Relaxed structures from a DFT study of In(NMe2)3 adsorbed on α-cristobalite SiO2(101) with 4.9 single silanols per nm²

They can include metastable forms and reference structures, such as a clean host or a free molecule. Learned potentials proposed many of the starting structures, and made any amorphous part.

A slab (C6H34InN3O64Si32), relaxed in r2SCAN+rVV10 with the first 40 atoms held:
140
Lattice="12.8567 0 0 -2.0524 12.6918 0 0 0 32" pbc="T T F"
H 7.08 2.814 5
H 3.353 5.987 5
H -0.375 9.16 5
H 8.755 12.333 5
H 1.73 0.184 5.474
H 10.859 3.357 5.474
H 7.132 6.53 5.474
H 3.405 9.703 5.474
O 5.86 1.102 6.332
O 2.133 4.275 6.332
O 11.262 7.448 6.332
O 7.535 10.621 6.332
Si 6.589 2.542 6.355
Si 2.862 5.715 6.355
Si -0.866 8.888 6.355
Si 8.264 12.061 6.355
Si 2.254 0.294 6.843
O 9.267 0.518 6.773
Si 11.383 3.467 6.843
O 5.539 3.691 6.773
Si 7.656 6.64 6.843
O 1.812 6.864 6.773
Si 3.929 9.813 6.843
O 10.941 10.037 6.773
O 0 2.816 6.898
O 9.129 5.989 6.898
O 5.402 9.162 6.898
O 1.675 12.335 6.898
Si 5.232 0.017 7.345
O 2.383 1.84 7.29
Si 1.505 3.19 7.345
O 11.512 5.013 7.29
Si 10.634 6.363 7.345
O 7.785 8.186 7.29
Si 6.907 9.536 7.345
O 4.058 11.358 7.29
O 7.806 2.577 7.414
O 4.078 5.75 7.414
O 0.351 8.923 7.414
O 9.48 12.096 7.414
Si 1.651 8.067 7.849
Si 10.776 11.238 7.849
Si 9.107 1.718 7.858
O 10.406 2.678 7.862
Si 5.377 4.889 7.851
O 6.679 5.847 7.865
O 2.955 9.017 7.865
O -0.776 12.19 7.865
O 5.239 0.681 8.814
O 1.529 3.838 8.819
O 10.671 7.002 8.826
O 6.916 10.168 8.83
O 5.182 4.296 9.341
O 10.543 10.659 9.338
O 8.95 1.155 9.366
O 1.463 7.493 9.352
O 0.091 2.16 10.242
O 9.2 5.337 10.222
O 1.769 11.678 10.194
Si 4.58 0.42 10.265
Si 0.875 3.578 10.263
Si 9.992 6.749 10.26
O 5.464 8.542 10.289
Si 6.257 9.961 10.285
O 3.553 1.614 10.632
O -0.152 4.787 10.595
O 8.974 7.953 10.597
O 5.266 11.178 10.624
Si 9.405 1.364 10.91
Si 5.652 4.509 10.875
Si 1.926 7.709 10.884
Si 11.07 10.853 10.857
O -0.315 10.225 11.016
O 7.132 3.918 11.127
O 10.883 0.777 11.193
O 5.767 6.084 11.218
O 3.391 7.093 11.169
O -1.67 12.414 11.249
O 9.518 2.937 11.283
O 2.035 9.263 11.304
O 5.756 0.461 11.371
Si 12.445 1.119 11.388
O 2.03 3.618 11.385
Si 8.673 4.306 11.362
O 11.141 6.75 11.404
Si 4.947 7.461 11.379
O 7.44 9.95 11.394
Si 1.208 10.681 11.356
Si -0.38 5.901 11.741
Si 8.758 9.082 11.739
Si 3.335 2.734 11.792
O 4.62 3.731 11.843
O 0.873 6.926 11.846
O 10.039 10.065 11.835
Si 5.013 12.283 11.8
O 8.349 0.595 11.854
O -0.115 1.792 12.847
O 8.883 5.022 12.822
O 1.385 11.343 12.782
O 5.168 8.062 12.881
H 0.823 1.794 13.107
H 6.074 8.332 13.085
O 2.955 2.099 13.216
H 9.79 4.991 13.152
O -0.681 5.174 13.173
H 8.65 7.406 13.209
O 8.436 8.346 13.163
O 4.729 11.6 13.211
H -0.362 4.267 13.264
H 2.127 9.069 13.462
H 3.521 1.429 13.757
In 2.925 11.475 14.164
H 0.17 10.006 14.336
N 2.126 9.246 14.468
H 3.868 8.084 14.697
H 0.254 8.267 14.713
H 2.362 7.185 14.902
C 0.711 9.244 14.894
N 4.167 0.562 14.967
H 5.977 1.628 15.012
C 2.86 8.139 15.103
H 6.071 11.599 15.161
H 0.201 12.429 15.208
C 5.059 1.522 15.596
H 4.578 2.509 15.638
C 2.939 0.404 15.736
H 2.434 1.373 15.846
H 4.542 9.92 15.777
H 0.656 9.463 15.962
N 4.304 10.877 16.022
C 5.563 11.637 16.12
H 2.883 8.284 16.185
H 5.33 12.676 16.35
H 5.335 1.257 16.63
H 3.104 0.008 16.751
H 6.203 11.236 16.912
H 2.643 10.305 17.184
C 3.569 10.871 17.29
H 3.312 11.897 17.551
H 4.159 10.441 18.107

A slab (C6H34InN3O64Si32), relaxed in r2SCAN+rVV10 with the first 40 atoms held:
140
Lattice="12.8567 0 0 -2.0524 12.6918 0 0 0 32" pbc="T T F"
H 7.08 2.814 5
H 3.353 5.987 5
H -0.375 9.16 5
H 8.755 12.333 5
H 1.73 0.184 5.474
H 10.859 3.357 5.474
H 7.132 6.53 5.474
H 3.405 9.703 5.474
O 5.86 1.102 6.332
O 2.133 4.275 6.332
O 11.262 7.448 6.332
O 7.535 10.621 6.332
Si 6.589 2.542 6.355
Si 2.862 5.715 6.355
Si -0.866 8.888 6.355
Si 8.264 12.061 6.355
Si 2.254 0.294 6.843
O 9.267 0.518 6.773
Si 11.383 3.467 6.843
O 5.539 3.691 6.773
Si 7.656 6.64 6.843
O 1.812 6.864 6.773
Si 3.929 9.813 6.843
O 10.941 10.037 6.773
O 0 2.816 6.898
O 9.129 5.989 6.898
O 5.402 9.162 6.898
O 1.675 12.335 6.898
Si 5.232 0.017 7.345
O 2.383 1.84 7.29
Si 1.505 3.19 7.345
O 11.512 5.013 7.29
Si 10.634 6.363 7.345
O 7.785 8.186 7.29
Si 6.907 9.536 7.345
O 4.058 11.358 7.29
O 7.806 2.577 7.414
O 4.078 5.75 7.414
O 0.351 8.923 7.414
O 9.48 12.096 7.414
Si 9.108 1.72 7.852
O 10.406 2.679 7.864
Si 5.375 4.89 7.857
O 6.679 5.845 7.864
Si 1.649 8.066 7.855
O 2.956 9.015 7.863
Si 10.782 11.239 7.852
O -0.777 12.198 7.862
O 5.269 0.669 8.816
O 1.518 3.86 8.807
O 10.637 6.994 8.83
O 6.907 10.158 8.833
O 8.949 1.145 9.357
O 5.183 4.314 9.359
O 1.431 7.508 9.354
O 10.602 10.672 9.356
Si 4.554 0.429 10.24
O 0.023 2.213 10.2
Si 0.826 3.626 10.235
O 1.733 11.7 10.2
O 9.094 5.407 10.262
Si 9.936 6.794 10.263
O 5.457 8.534 10.321
Si 6.235 9.955 10.283
O 3.535 1.647 10.528
O -0.19 4.838 10.563
O 8.96 8.037 10.581
O 5.221 11.183 10.571
Si 9.377 1.401 10.897
Si 5.595 4.518 10.912
Si 1.887 7.743 10.893
Si 11.077 10.904 10.889
O 3.346 7.098 11.133
O 10.848 0.825 11.234
O 9.469 2.978 11.233
O 7.072 3.929 11.215
O -0.315 10.317 11.178
O -1.697 12.481 11.248
O 5.695 6.083 11.293
O 2.023 9.298 11.273
O 5.715 0.467 11.384
Si 12.411 1.183 11.364
O 1.973 3.623 11.367
Si 8.62 4.34 11.392
O 11.082 6.779 11.407
Si 4.883 7.476 11.418
O 7.409 10.008 11.397
Si 1.248 10.721 11.425
Si 3.257 2.693 11.745
Si -0.429 5.939 11.729
Si 8.733 9.148 11.743
Si 5 12.299 11.726
O 8.302 0.632 11.831
O 4.555 3.691 11.846
O 0.819 6.958 11.833
O 10.004 10.145 11.841
O -0.092 1.868 12.813
O 1.591 11.404 12.809
H 0.869 2.007 12.945
O 8.875 4.991 12.87
O 5.025 8.109 12.906
O 2.881 1.922 13.09
O -0.757 5.178 13.137
H -0.396 4.291 13.247
H 9.799 4.994 13.157
H 5.912 8.333 13.209
O 8.42 8.415 13.163
O 4.844 11.602 13.182
H 8.723 7.508 13.272
H 4.168 10.919 13.263
H 5.593 2.193 13.371
H 0.903 0.162 13.839
H -0.598 10.571 14.048
In 3.696 0.285 14.151
N 5.45 1.987 14.358
H 4.01 3.517 14.546
H 7.077 0.652 14.555
H 7.512 2.378 14.692
N -0.608 12.582 14.655
C 6.758 1.62 14.931
H 5.679 4.045 14.859
H 2.341 10.163 14.906
C -0.863 11.158 14.926
C 4.96 3.229 14.986
H 10.941 10.986 15.173
H 1.184 1.782 15.534
C 1.025 0.732 15.783
H 3.806 10.646 15.79
C 2.701 10.664 15.807
H -0.232 10.85 15.759
N 2.154 11.999 15.907
H -0.031 0.584 16.029
H 6.66 1.559 16.013
H 4.826 3.051 16.054
H 1.631 0.47 16.651
H 2.392 10.053 16.671
H 4.308 1.006 17.142
C 2.611 12.664 17.099
H 3.71 12.683 17.203
H 2.229 12.154 18

A slab (C6H34InN3O64Si32), relaxed in r2SCAN+rVV10 with the first 40 atoms held:
140
Lattice="12.8567 0 0 -2.0524 12.6918 0 0 0 32" pbc="T T F"
H 7.08 2.814 5
H 3.353 5.987 5
H -0.375 9.16 5
H 8.755 12.333 5
H 1.73 0.184 5.474
H 10.859 3.357 5.474
H 7.132 6.53 5.474
H 3.405 9.703 5.474
O 5.86 1.102 6.332
O 2.133 4.275 6.332
O 11.262 7.448 6.332
O 7.535 10.621 6.332
Si 6.589 2.542 6.355
Si 2.862 5.715 6.355
Si -0.866 8.888 6.355
Si 8.264 12.061 6.355
Si 2.254 0.294 6.843
O 9.267 0.518 6.773
Si 11.383 3.467 6.843
O 5.539 3.691 6.773
Si 7.656 6.64 6.843
O 1.812 6.864 6.773
Si 3.929 9.813 6.843
O 10.941 10.037 6.773
O 0 2.816 6.898
O 9.129 5.989 6.898
O 5.402 9.162 6.898
O 1.675 12.335 6.898
Si 5.232 0.017 7.345
O 2.383 1.84 7.29
Si 1.505 3.19 7.345
O 11.512 5.013 7.29
Si 10.634 6.363 7.345
O 7.785 8.186 7.29
Si 6.907 9.536 7.345
O 4.058 11.358 7.29
O 7.806 2.577 7.414
O 4.078 5.75 7.414
O 0.351 8.923 7.414
O 9.48 12.096 7.414
Si 9.109 1.72 7.851
O 10.406 2.68 7.863
Si 5.376 4.89 7.856
O 6.679 5.846 7.864
Si 1.649 8.066 7.856
O 2.957 9.015 7.863
Si 10.781 11.238 7.852
O -0.777 12.197 7.863
O 5.274 0.664 8.819
O 1.517 3.856 8.81
O 10.639 6.996 8.829
O 6.905 10.164 8.831
O 8.956 1.144 9.356
O 5.187 4.316 9.358
O 1.437 7.513 9.358
O 10.586 10.668 9.351
Si 4.554 0.426 10.241
O 0.023 2.212 10.211
Si 0.828 3.623 10.24
O 1.728 11.701 10.199
O 9.097 5.407 10.259
Si 9.938 6.795 10.262
O 5.455 8.537 10.312
Si 6.233 9.957 10.28
O 3.542 1.652 10.521
O -0.185 4.838 10.569
O 8.959 8.037 10.579
O 5.218 11.182 10.578
Si 9.382 1.403 10.897
Si 5.6 4.524 10.91
Si 1.888 7.751 10.898
Si 11.07 10.895 10.882
O 3.348 7.108 11.144
O -0.323 10.297 11.147
O 10.849 0.824 11.244
O 9.474 2.98 11.229
O 7.077 3.934 11.216
O -1.696 12.472 11.239
O 5.699 6.089 11.289
O 2.022 9.306 11.283
O 5.708 0.459 11.394
Si 12.416 1.174 11.37
O 1.976 3.617 11.372
Si 8.625 4.342 11.391
O 11.084 6.78 11.405
Si 4.888 7.482 11.416
O 7.407 10.008 11.394
Si 1.23 10.723 11.42
Si 3.267 2.695 11.743
Si -0.426 5.943 11.73
Si 8.73 9.145 11.741
Si 5.002 12.302 11.73
O 8.298 0.643 11.825
O 4.56 3.699 11.844
O 0.82 6.962 11.835
O 10.002 10.14 11.842
O -0.078 1.848 12.822
O 1.526 11.416 12.807
H 0.882 1.999 12.942
O 8.883 4.991 12.868
O 5.048 8.122 12.901
O 2.911 1.921 13.09
O -0.759 5.187 13.14
H 9.808 4.997 13.152
H 5.945 8.309 13.203
O 8.405 8.41 13.158
O 4.862 11.617 13.194
H -0.385 4.307 13.262
H 8.729 7.51 13.276
H 4.255 10.873 13.279
H 5.576 2.251 13.354
H 0.971 0.232 13.943
In 3.761 0.293 14.143
H -0.577 10.639 14.221
N 5.478 2.038 14.345
H 7.145 0.747 14.498
H 7.543 2.486 14.563
H 3.998 3.522 14.576
H 5.658 4.101 14.844
H 2.308 10.135 14.831
N -0.524 12.667 14.754
C 6.822 1.718 14.862
C 4.969 3.263 14.99
C -0.807 11.262 15.084
H 11.001 11.127 15.365
H 1.348 1.908 15.559
H 3.847 10.518 15.636
C 2.748 10.603 15.714
C 1.169 0.874 15.858
H 6.781 1.687 15.949
H -0.161 10.968 15.911
N 2.294 11.97 15.853
H 0.119 0.765 16.146
H 4.87 3.081 16.061
H 2.451 10.005 16.591
H 1.798 0.633 16.717
C 2.885 12.601 17.004
H 3.989 12.56 17.013
H 4.643 0.96 17.078
H 2.552 12.106 17.932

A slab (C6H34InN3O64Si32), relaxed in r2SCAN+rVV10 with the first 40 atoms held:
140
Lattice="12.8567 0 0 -2.0524 12.6918 0 0 0 32" pbc="T T F"
H 7.08 2.814 5
H 3.353 5.987 5
H -0.375 9.16 5
H 8.755 12.333 5
H 1.73 0.184 5.474
H 10.859 3.357 5.474
H 7.132 6.53 5.474
H 3.405 9.703 5.474
O 5.86 1.102 6.332
O 2.133 4.275 6.332
O 11.262 7.448 6.332
O 7.535 10.621 6.332
Si 6.589 2.542 6.355
Si 2.862 5.715 6.355
Si -0.866 8.888 6.355
Si 8.264 12.061 6.355
Si 2.254 0.294 6.843
O 9.267 0.518 6.773
Si 11.383 3.467 6.843
O 5.539 3.691 6.773
Si 7.656 6.64 6.843
O 1.812 6.864 6.773
Si 3.929 9.813 6.843
O 10.941 10.037 6.773
O 0 2.816 6.898
O 9.129 5.989 6.898
O 5.402 9.162 6.898
O 1.675 12.335 6.898
Si 5.232 0.017 7.345
O 2.383 1.84 7.29
Si 1.505 3.19 7.345
O 11.512 5.013 7.29
Si 10.634 6.363 7.345
O 7.785 8.186 7.29
Si 6.907 9.536 7.345
O 4.058 11.358 7.29
O 7.806 2.577 7.414
O 4.078 5.75 7.414
O 0.351 8.923 7.414
O 9.48 12.096 7.414
Si 10.773 11.236 7.849
Si 9.106 1.719 7.854
O 10.406 2.677 7.863
Si 5.375 4.889 7.858
O 6.679 5.845 7.866
Si 1.652 8.073 7.86
O 2.964 9.011 7.862
O -0.778 12.188 7.865
O 5.307 0.655 8.816
O 1.524 3.817 8.834
O 10.673 6.99 8.828
O 6.921 10.158 8.833
O 10.5 10.653 9.329
O 8.926 1.158 9.359
O 5.163 4.337 9.365
O 1.465 7.581 9.394
O 1.759 11.63 10.111
Si 4.585 0.353 10.227
O 0.038 2.162 10.243
O 9.157 5.328 10.204
Si 9.965 6.733 10.244
Si 0.865 3.556 10.28
O 5.478 8.494 10.276
Si 6.248 9.932 10.273
O 3.564 1.58 10.495
O 8.948 7.95 10.547
O -0.119 4.794 10.625
O 5.235 11.131 10.607
Si 11.036 10.841 10.845
Si 9.368 1.367 10.903
Si 5.588 4.492 10.92
Si 1.861 7.825 10.948
O -0.349 10.226 10.968
O 10.838 0.775 11.188
O 7.086 3.952 11.163
O -1.723 12.404 11.236
O 9.459 2.936 11.294
O 5.641 6.06 11.348
O 3.332 7.206 11.25
O 5.717 0.376 11.386
Si 12.4 1.109 11.383
O 2.015 3.515 11.415
Si 8.636 4.318 11.368
O 11.093 6.723 11.403
Si 4.897 7.481 11.392
O 1.971 9.354 11.441
O 7.412 9.932 11.401
Si 1.136 10.783 11.38
Si 3.324 2.598 11.73
Si 8.736 9.055 11.711
O 8.313 0.573 11.832
O 4.573 3.641 11.847
Si -0.404 5.915 11.754
O 10.01 10.038 11.827
Si 4.998 12.248 11.769
O 0.807 6.983 11.853
O 1.232 11.645 12.692
O -0.17 1.768 12.849
O 8.872 5.056 12.812
O 5.213 8.199 12.87
H 3.159 0.746 12.972
H 6.166 8.336 13.028
H 0.752 1.702 13.141
O 3.019 1.728 13.062
O 8.372 8.266 13.098
H 9.775 5.002 13.152
O -0.71 5.196 13.187
H 8.651 7.342 13.153
O 4.763 11.525 13.197
H -0.353 4.31 13.314
H 1.944 10.825 13.783
H 5.497 11.168 13.777
H 3.618 5.919 13.9
H 0.951 8.709 13.996
H 2.114 6.837 14.075
C 2.938 6.388 14.631
In 4.075 9.209 14.716
N 2.16 10.287 14.691
C 1.022 9.361 14.866
H 0.097 9.94 14.936
H 2.52 5.574 15.241
H 6.971 8.528 15.152
N 5.789 10.283 15.277
N 3.593 7.356 15.495
H 2.868 12.103 15.473
H 5.452 6.273 15.552
H 7.852 9.99 15.575
C 6.906 9.454 15.722
C 2.143 11.335 15.731
H 1.154 8.751 15.76
H 1.151 11.795 15.76
H 4.937 12.15 15.77
C 4.683 6.713 16.212
C 5.676 11.447 16.152
H 6.64 11.971 16.181
H 2.37 10.921 16.715
H 4.286 5.891 16.823
H 6.837 9.191 16.788
H 5.175 7.416 16.888
H 5.415 11.19 17.19

A slab (C6H34InN3O64Si32), relaxed in r2SCAN+rVV10 with the first 40 atoms held:
140
Lattice="12.8567 0 0 -2.0524 12.6918 0 0 0 32" pbc="T T F"
H 7.08 2.814 5
H 3.353 5.987 5
H -0.375 9.16 5
H 8.755 12.333 5
H 1.73 0.184 5.474
H 10.859 3.357 5.474
H 7.132 6.53 5.474
H 3.405 9.703 5.474
O 5.86 1.102 6.332
O 2.133 4.275 6.332
O 11.262 7.448 6.332
O 7.535 10.621 6.332
Si 6.589 2.542 6.355
Si 2.862 5.715 6.355
Si -0.866 8.888 6.355
Si 8.264 12.061 6.355
Si 2.254 0.294 6.843
O 9.267 0.518 6.773
Si 11.383 3.467 6.843
O 5.539 3.691 6.773
Si 7.656 6.64 6.843
O 1.812 6.864 6.773
Si 3.929 9.813 6.843
O 10.941 10.037 6.773
O 0 2.816 6.898
O 9.129 5.989 6.898
O 5.402 9.162 6.898
O 1.675 12.335 6.898
Si 5.232 0.017 7.345
O 2.383 1.84 7.29
Si 1.505 3.19 7.345
O 11.512 5.013 7.29
Si 10.634 6.363 7.345
O 7.785 8.186 7.29
Si 6.907 9.536 7.345
O 4.058 11.358 7.29
O 7.806 2.577 7.414
O 4.078 5.75 7.414
O 0.351 8.923 7.414
O 9.48 12.096 7.414
Si 1.652 8.065 7.849
Si 9.109 1.72 7.853
O 10.407 2.68 7.862
Si 5.377 4.889 7.851
O 6.678 5.848 7.863
O 2.953 9.02 7.864
Si 10.779 11.238 7.853
O -0.776 12.193 7.863
O 5.223 0.663 8.823
O 1.521 3.858 8.808
O 10.661 7.014 8.822
O 6.907 10.169 8.829
O 5.194 4.288 9.34
O 1.473 7.465 9.341
O 8.956 1.158 9.361
O 10.577 10.665 9.351
O 0.067 2.212 10.242
Si 0.845 3.633 10.246
O 9.136 5.411 10.23
Si 4.557 0.48 10.283
Si 9.961 6.803 10.251
O 5.401 8.618 10.323
Si 6.229 10.012 10.283
O 1.707 11.765 10.313
O 3.564 1.717 10.601
O -0.185 4.843 10.558
O 8.967 8.033 10.569
O 5.27 11.269 10.58
Si 9.406 1.418 10.897
Si 5.644 4.553 10.872
Si 1.916 7.731 10.873
Si 11.067 10.892 10.88
O 5.769 6.138 11.148
O -0.331 10.266 11.124
O 10.873 0.826 11.214
O 9.518 2.999 11.225
O 7.113 3.953 11.178
O 3.374 7.115 11.206
O 2.036 9.298 11.203
O -1.68 12.464 11.233
O 5.739 0.526 11.389
Si 12.438 1.167 11.39
O 1.998 3.695 11.37
Si 8.658 4.353 11.366
O 11.103 6.793 11.403
Si 4.93 7.494 11.392
O 7.409 10.006 11.395
Si 1.211 10.687 11.431
Si -0.41 5.947 11.719
Si 8.73 9.142 11.728
Si 3.307 2.819 11.771
O 0.84 6.97 11.827
O 10.003 10.131 11.846
Si 5.016 12.353 11.771
O 8.333 0.684 11.851
O 4.588 3.821 11.853
O -0.108 1.837 12.848
O 8.908 5.035 12.835
O 5.197 8.025 12.912
O 1.44 11.227 12.908
H 0.835 1.849 13.093
H 9.83 5.017 13.129
O -0.716 5.196 13.14
H 6.129 8.186 13.115
O 8.392 8.377 13.137
O 2.916 2.15 13.177
H -0.371 4.299 13.23
H 8.69 7.463 13.206
O 4.767 11.649 13.179
H 2.577 8.68 13.543
H 3.566 1.56 13.733
H 6.209 1.813 14.059
In 3.001 11.665 14.208
C 2.454 8.568 14.617
H 5.575 9.858 14.749
H 1.09 10.058 14.712
N 4.475 0.904 14.834
H 1.745 7.76 14.817
C 5.548 1.888 14.926
H 5.128 2.903 14.926
H 3.422 8.319 15.046
N 1.972 9.848 15.18
H 5.327 12.101 15.328
H 2.729 0.308 15.836
H 6.16 1.791 15.836
C 5.513 10.156 15.794
N 4.793 11.435 15.884
C 3.566 1 15.967
H 3.142 2.011 16.027
H 6.524 10.233 16.208
H 4.971 9.396 16.359
C 1.767 9.768 16.629
H 4.044 0.789 16.937
H 1.055 8.978 16.886
H 1.399 10.721 17.009
H 2.717 9.541 17.112
H 6.265 0.192 17.291
C 4.704 11.913 17.264
H 5.693 12.002 17.729
H 4.114 11.212 17.856

A slab (C6H34InN3O64Si32), relaxed in r2SCAN+rVV10 with the first 40 atoms held:
140
Lattice="12.8567 0 0 -2.0524 12.6918 0 0 0 32" pbc="T T F"
H 7.08 2.814 5
H 3.353 5.987 5
H -0.375 9.16 5
H 8.755 12.333 5
H 1.73 0.184 5.474
H 10.859 3.357 5.474
H 7.132 6.53 5.474
H 3.405 9.703 5.474
O 5.86 1.102 6.332
O 2.133 4.275 6.332
O 11.262 7.448 6.332
O 7.535 10.621 6.332
Si 6.589 2.542 6.355
Si 2.862 5.715 6.355
Si -0.866 8.888 6.355
Si 8.264 12.061 6.355
Si 2.254 0.294 6.843
O 9.267 0.518 6.773
Si 11.383 3.467 6.843
O 5.539 3.691 6.773
Si 7.656 6.64 6.843
O 1.812 6.864 6.773
Si 3.929 9.813 6.843
O 10.941 10.037 6.773
O 0 2.816 6.898
O 9.129 5.989 6.898
O 5.402 9.162 6.898
O 1.675 12.335 6.898
Si 5.232 0.017 7.345
O 2.383 1.84 7.29
Si 1.505 3.19 7.345
O 11.512 5.013 7.29
Si 10.634 6.363 7.345
O 7.785 8.186 7.29
Si 6.907 9.536 7.345
O 4.058 11.358 7.29
O 7.806 2.577 7.414
O 4.078 5.75 7.414
O 0.351 8.923 7.414
O 9.48 12.096 7.414
Si 9.103 1.716 7.859
O 10.406 2.672 7.864
Si 5.376 4.893 7.855
O 6.683 5.842 7.864
Si 1.657 8.066 7.854
O 2.95 9.029 7.861
Si 10.78 11.239 7.853
O -0.776 12.196 7.863
O 5.248 0.698 8.801
O 1.5 3.82 8.831
O 10.643 6.978 8.834
O 6.928 10.199 8.809
O 8.909 1.137 9.359
O 5.152 4.339 9.354
O 1.513 7.504 9.365
O 10.608 10.668 9.358
Si 4.543 0.473 10.224
O 5.463 8.549 10.235
Si 6.225 9.974 10.239
O 1.684 11.754 10.18
O -0.049 2.247 10.276
Si 0.799 3.631 10.267
O 9.176 5.383 10.345
Si 9.963 6.797 10.283
O 3.527 1.686 10.545
O 8.959 8.042 10.532
O 5.197 11.184 10.53
O -0.167 4.885 10.583
Si 9.312 1.351 10.915
Si 5.609 4.573 10.893
Si 1.963 7.759 10.903
Si 11.04 10.923 10.898
O 7.067 3.925 11.125
O 10.787 0.762 11.227
O 2.028 9.342 11.247
O -0.341 10.353 11.216
O -1.73 12.5 11.235
O 9.416 2.919 11.279
O 5.745 6.129 11.271
O 3.427 7.202 11.262
Si 1.216 10.731 11.348
O 5.686 0.471 11.36
Si 12.335 1.174 11.402
O 1.947 3.619 11.409
Si 8.601 4.309 11.425
O 11.135 6.855 11.4
O 7.404 10.03 11.359
Si 5.008 7.564 11.463
Si 3.292 2.774 11.725
Si -0.392 5.998 11.744
Si 8.718 9.136 11.704
Si 4.912 12.232 11.746
O 4.539 3.794 11.835
O 0.876 7.001 11.839
O 9.984 10.139 11.844
O 8.265 0.533 11.85
O 5.44 8.221 12.848
O 1.555 11.428 12.793
O -0.261 1.816 12.881
O 8.725 4.909 12.925
H 2.516 11.539 12.949
O 2.967 1.997 13.123
O 8.492 8.389 13.126
O 4.511 11.458 13.085
H 3.312 1.1 13.213
H 0.664 1.821 13.164
H 9.587 5.225 13.217
O -0.689 5.274 13.17
H 7.647 7.917 13.188
H -0.402 4.361 13.277
H 7.34 11.635 13.33
H 2.529 9.517 13.641
H 3.188 7.27 13.925
In 5.285 9.825 14.163
N 7.151 11.426 14.309
H 7.807 0.31 14.504
N 3.024 9.288 14.499
H 8.756 10.065 14.495
H 9.489 0.776 14.844
C 2.84 7.852 14.775
H 9.183 11.764 14.829
C 8.412 10.993 14.937
C 6.69 12.674 14.949
H 1.786 7.62 14.962
H 6.368 7.229 15.256
H 2.611 11.162 15.373
H 3.438 7.597 15.65
C 2.459 10.103 15.585
H 1.386 9.921 15.708
H 8.233 10.827 15.998
H 6.537 12.481 16.011
C 6.527 7.884 16.116
N 5.651 9.035 16.051
H 7.601 8.14 16.152
H 2.973 9.841 16.509
H 6.312 7.295 17.021
C 5.794 9.871 17.217
H 5.145 10.749 17.158
H 6.822 10.232 17.4
H 5.507 9.312 18.123

A slab (C6H34InN3O64Si32), relaxed in r2SCAN+rVV10 with the first 40 atoms held:
140
Lattice="12.8567 0 0 -2.0524 12.6918 0 0 0 32" pbc="T T F"
H 7.08 2.814 5
H 3.353 5.987 5
H -0.375 9.16 5
H 8.755 12.333 5
H 1.73 0.184 5.474
H 10.859 3.357 5.474
H 7.132 6.53 5.474
H 3.405 9.703 5.474
O 5.86 1.102 6.332
O 2.133 4.275 6.332
O 11.262 7.448 6.332
O 7.535 10.621 6.332
Si 6.589 2.542 6.355
Si 2.862 5.715 6.355
Si -0.866 8.888 6.355
Si 8.264 12.061 6.355
Si 2.254 0.294 6.843
O 9.267 0.518 6.773
Si 11.383 3.467 6.843
O 5.539 3.691 6.773
Si 7.656 6.64 6.843
O 1.812 6.864 6.773
Si 3.929 9.813 6.843
O 10.941 10.037 6.773
O 0 2.816 6.898
O 9.129 5.989 6.898
O 5.402 9.162 6.898
O 1.675 12.335 6.898
Si 5.232 0.017 7.345
O 2.383 1.84 7.29
Si 1.505 3.19 7.345
O 11.512 5.013 7.29
Si 10.634 6.363 7.345
O 7.785 8.186 7.29
Si 6.907 9.536 7.345
O 4.058 11.358 7.29
O 7.806 2.577 7.414
O 4.078 5.75 7.414
O 0.351 8.923 7.414
O 9.48 12.096 7.414
Si 9.104 1.717 7.857
O 10.407 2.673 7.864
Si 5.376 4.893 7.855
O 6.683 5.842 7.863
Si 1.652 8.065 7.852
O 2.95 9.024 7.863
Si 10.783 11.239 7.851
O -0.776 12.199 7.863
O 5.244 0.686 8.808
O 1.51 3.823 8.829
O 10.633 6.99 8.831
O 6.946 10.186 8.818
O 8.912 1.143 9.358
O 5.163 4.34 9.357
O 1.465 7.497 9.354
O 10.629 10.664 9.356
Si 4.554 0.454 10.237
O 5.458 8.529 10.202
Si 6.229 9.947 10.241
O 1.699 11.733 10.208
O -0.033 2.237 10.261
Si 0.809 3.623 10.262
O 9.185 5.364 10.316
Si 9.962 6.785 10.281
O 5.214 11.171 10.525
O 3.539 1.667 10.566
O -0.169 4.867 10.578
O 8.946 8.011 10.576
Si 9.326 1.35 10.91
Si 5.616 4.577 10.897
Si 1.945 7.727 10.886
Si 11.057 10.923 10.897
O 7.076 3.933 11.14
O 10.803 0.759 11.214
O 3.409 7.134 11.164
O 2.032 9.304 11.243
O -0.331 10.346 11.241
O -1.709 12.5 11.23
O 9.426 2.915 11.291
O 5.75 6.131 11.281
O 5.703 0.452 11.368
Si 12.35 1.169 11.39
O 1.955 3.61 11.406
Si 8.615 4.308 11.417
O 11.136 6.838 11.394
Si 4.966 7.551 11.426
O 7.387 9.983 11.39
Si 1.234 10.698 11.369
Si 3.3 2.771 11.73
Si -0.398 5.976 11.742
Si 8.73 9.13 11.728
Si 4.937 12.217 11.743
O 8.286 0.525 11.844
O 4.548 3.789 11.835
O 0.875 6.97 11.843
O 9.976 10.159 11.826
O 5.283 8.241 12.812
O 1.596 11.375 12.82
O -0.251 1.818 12.869
O 8.77 4.945 12.904
H 2.557 11.521 12.942
O 2.97 2.012 13.138
O 4.571 11.447 13.09
H 0.674 1.822 13.155
H 9.664 5.142 13.206
O -0.721 5.239 13.158
O 8.587 8.441 13.19
H 3.34 1.13 13.256
H -0.401 4.339 13.274
H 7.955 7.718 13.275
H 7.26 11.752 13.354
H 2.611 9.744 13.92
H 3.131 7.455 14.122
In 5.41 9.817 14.146
N 7.142 11.545 14.344
H 8.787 10.231 14.524
H 7.728 0.354 14.559
H 9.207 11.964 14.611
N 3.173 9.466 14.721
H 9.393 0.918 14.828
H 6.102 6.995 14.875
C 8.469 11.204 14.888
C 8.695 0.088 14.978
C 2.903 8.048 15.006
H 1.856 7.896 15.288
H 2.971 11.37 15.587
H 7.592 7.45 15.733
C 6.488 7.488 15.771
H 3.555 7.732 15.82
N 5.968 8.833 15.882
C 2.808 10.325 15.854
H 8.402 11.167 15.973
H 6.539 12.606 16.049
H 1.76 10.193 16.142
H 6.184 6.88 16.639
H 3.444 10.066 16.702
C 6.475 9.493 17.057
H 7.577 9.496 17.123
H 6.137 10.533 17.108
H 6.115 8.992 17.971
